Relaxed structures: I4/mmm MoSi2(110) on P63/mmc MoTe2(0001)

4 cells of MoSi2(110) on 7 of MoTe2(0001), with [1-1-1] along [5-4-10]; the film is strained by +3.9% and +3.7% in the plane and −1.3% along its normal. The learned potential PET-MAD placed the film on the substrate, for up to three pairs of terminations. DFT then relaxed up to 6 Å on each side of the interface, with the rest of the substrate held and the rest of the film rigid, and the same atoms of each slab alone.

The interface (52 Mo, 48 Si and 56 Te atoms), relaxed in r2SCAN+rVV10:
156
Lattice="-1.7729 9.2123 0 -7.0916 -6.1415 0 0 0 51.84" pbc="T T F"
Te -7.097 -2.047 6.549
Te -3.551 -2.047 6.549
Te -5.324 1.024 6.549
Te -1.778 1.024 6.549
Te -7.097 4.094 6.549
Te -3.551 4.094 6.549
Te -1.778 7.165 6.549
Mo -7.099 -4.094 8.339
Mo -5.326 -1.023 8.339
Mo -1.78 -1.023 8.339
Mo -7.099 2.048 8.339
Mo -3.553 2.048 8.339
Mo -5.326 5.119 8.339
Mo -1.78 5.119 8.339
Te -7.098 -2.047 10.133
Te -3.552 -2.047 10.133
Te -5.325 1.023 10.133
Te -1.779 1.023 10.133
Te -7.098 4.094 10.133
Te -3.552 4.094 10.133
Te -1.779 7.165 10.133
Te -7.092 -4.094 13.611
Te -5.319 -1.024 13.611
Te -1.773 -1.024 13.611
Te -7.092 2.047 13.611
Te -3.546 2.047 13.611
Te -5.319 5.118 13.611
Te -1.773 5.118 13.611
Mo -7.092 -2.047 15.406
Mo -3.546 -2.047 15.406
Mo -5.319 1.024 15.406
Mo -1.773 1.024 15.406
Mo -7.092 4.094 15.406
Mo -3.546 4.094 15.406
Mo -1.773 7.165 15.406
Te -7.092 -4.094 17.201
Te -5.319 -1.024 17.201
Te -1.773 -1.024 17.201
Te -7.092 2.047 17.201
Te -3.546 2.047 17.201
Te -5.319 5.118 17.201
Te -1.773 5.118 17.201
Te -7.092 -2.047 20.73
Te -3.546 -2.047 20.73
Te -5.319 1.024 20.73
Te -1.773 1.024 20.73
Te -7.092 4.094 20.73
Te -3.546 4.094 20.73
Te -1.773 7.165 20.73
Mo -7.092 -4.094 22.526
Mo -5.319 -1.024 22.526
Mo -1.773 -1.024 22.526
Mo -7.092 2.047 22.526
Mo -3.546 2.047 22.526
Mo -5.319 5.118 22.526
Mo -1.773 5.118 22.526
Te -7.092 -2.047 24.321
Te -3.546 -2.047 24.321
Te -5.319 1.024 24.321
Te -1.773 1.024 24.321
Te -7.092 4.094 24.321
Te -3.546 4.094 24.321
Te -1.773 7.165 24.321
Te -7.115 -4.125 27.838
Te -5.333 -1.056 27.795
Te -1.741 -1.011 27.788
Te -7.069 2.022 27.78
Te -3.51 2.052 27.828
Te -5.259 5.054 27.784
Te -1.709 5.066 27.828
Mo -3.521 -2.086 29.511
Mo -5.282 1.019 29.583
Mo -7.089 4.074 29.57
Mo -3.468 4.079 29.643
Mo -1.747 7.119 29.572
Mo -7.063 -2.107 29.659
Mo -1.794 1.005 29.658
Te -5.233 -1.052 31.34
Te -1.788 -1.105 31.33
Te -7.078 2.033 31.298
Te -5.306 5.111 31.315
Te -7.081 -4.242 31.48
Te -3.622 2.092 31.487
Te -1.634 5.149 31.492
Si -6.984 2.009 34.108
Mo -7.044 -5.017 34.242
Si -5.332 0.05 34.2
Si -6.172 4.681 34.229
Si -2.582 7.793 34.242
Si -6.091 -2.508 34.285
Mo -3.493 -2.022 34.345
Mo -7.985 -0.528 34.252
Si -2.571 0.485 34.272
Mo -4.316 2.556 34.252
Si -1.74 3.11 34.312
Si -3.547 5.09 34.3
Si -7.069 -1.486 36.431
Si -4.366 -1.007 36.435
Mo -6.155 1.049 36.443
Si -3.505 1.575 36.42
Si -0.806 2.054 36.439
Si -7.933 3.125 36.409
Si -5.247 3.582 36.422
Si -1.704 6.653 36.421
Mo -5.276 -3.561 36.471
Mo -1.694 -0.467 36.474
Mo -2.616 4.123 36.477
Si -4.395 6.205 36.453
Mo -7.036 -5.091 38.684
Si -6.136 -2.547 38.682
Mo -3.493 -2.018 38.682
Mo -7.923 -0.485 38.682
Si -5.286 0.049 38.672
Si -2.591 0.521 38.682
Si -7.025 2.056 38.675
Mo -4.38 2.582 38.677
Si -1.735 3.112 38.687
Si -6.166 4.646 38.682
Si -3.479 5.128 38.688
Si -2.612 7.722 38.683
Mo -5.264 -3.555 40.914
Si -7.056 -1.486 40.914
Si -4.364 -1.018 40.914
Mo -1.719 -0.485 40.914
Mo -6.151 1.051 40.914
Si -3.511 1.585 40.914
Si -0.819 2.053 40.914
Si -7.943 3.12 40.914
Si -5.251 3.588 40.914
Mo -2.605 4.121 40.914
Si -4.397 6.191 40.914
Si -1.705 6.659 40.914
Mo -7.035 -5.091 43.107
Mo -3.489 -2.02 43.107
Mo -7.921 -0.485 43.107
Mo -4.375 2.586 43.107
Si -6.133 -2.551 43.152
Si -5.283 0.049 43.151
Si -2.587 0.519 43.152
Si -7.019 2.055 43.152
Si -1.738 3.12 43.151
Si -6.17 4.656 43.151
Si -3.473 5.126 43.152
Si -2.624 7.726 43.151
Mo -5.257 -3.551 45.257
Si -7.05 -1.485 45.334
Si -4.354 -1.011 45.335
Mo -1.711 -0.48 45.257
Mo -6.144 1.055 45.257
Si -3.504 1.586 45.334
Si -0.808 2.06 45.335
Si -7.936 3.122 45.334
Si -5.241 3.595 45.335
Mo -2.598 4.126 45.257
Si -4.39 6.192 45.334
Si -1.695 6.666 45.335

The strained slab of I4/mmm MoSi2(110) alone (24 Mo and 48 Si atoms), relaxed in r2SCAN+rVV10:
72
Lattice="-1.7729 9.2123 0 -7.0916 -6.1415 0 0 0 25.6" pbc="T T F"
Si -6.107 -2.614 7.222
Si -5.299 0.076 7.222
Si -2.561 0.457 7.222
Si -6.993 1.992 7.222
Si -1.753 3.147 7.222
Si -6.185 4.682 7.222
Si -3.448 5.063 7.222
Si -2.639 7.753 7.222
Mo -7.033 -5.108 7.315
Mo -3.487 -2.037 7.315
Mo -7.919 -0.502 7.315
Mo -4.373 2.569 7.315
Si -7.049 -1.503 9.419
Si -4.357 -1.036 9.418
Si -3.504 1.568 9.419
Si -0.811 2.034 9.418
Si -7.936 3.104 9.419
Si -5.243 3.57 9.418
Si -4.39 6.174 9.419
Si -1.697 6.641 9.418
Mo -5.26 -3.573 9.465
Mo -1.714 -0.502 9.465
Mo -6.146 1.034 9.465
Mo -2.6 4.104 9.465
Mo -7.033 -5.108 11.677
Si -6.136 -2.56 11.677
Mo -3.487 -2.037 11.677
Mo -7.92 -0.502 11.677
Si -5.27 0.021 11.677
Si -2.591 0.511 11.677
Si -7.023 2.046 11.677
Mo -4.374 2.569 11.677
Si -1.724 3.092 11.677
Si -6.157 4.627 11.677
Si -3.477 5.117 11.677
Si -2.611 7.698 11.677
Mo -5.259 -3.573 13.908
Si -7.051 -1.504 13.908
Si -4.359 -1.036 13.908
Mo -1.713 -0.502 13.908
Mo -6.146 1.033 13.908
Si -3.506 1.567 13.908
Si -0.813 2.035 13.908
Si -7.938 3.102 13.908
Si -5.246 3.57 13.908
Mo -2.6 4.104 13.908
Si -4.392 6.173 13.908
Si -1.7 6.641 13.908
Mo -7.029 -5.109 16.101
Si -6.127 -2.569 16.145
Mo -3.483 -2.038 16.101
Mo -7.916 -0.502 16.101
Si -5.278 0.032 16.145
Si -2.582 0.502 16.145
Si -7.014 2.037 16.145
Mo -4.37 2.568 16.101
Si -1.732 3.103 16.145
Si -6.165 4.638 16.145
Si -3.468 5.108 16.145
Si -2.619 7.709 16.145
Mo -5.252 -3.569 18.251
Si -7.044 -1.502 18.328
Si -4.349 -1.029 18.329
Mo -1.706 -0.498 18.251
Mo -6.138 1.038 18.251
Si -3.498 1.569 18.328
Si -0.803 2.042 18.329
Si -7.931 3.104 18.328
Si -5.235 3.577 18.329
Mo -2.593 4.108 18.251
Si -4.385 6.175 18.328
Si -1.69 6.648 18.329
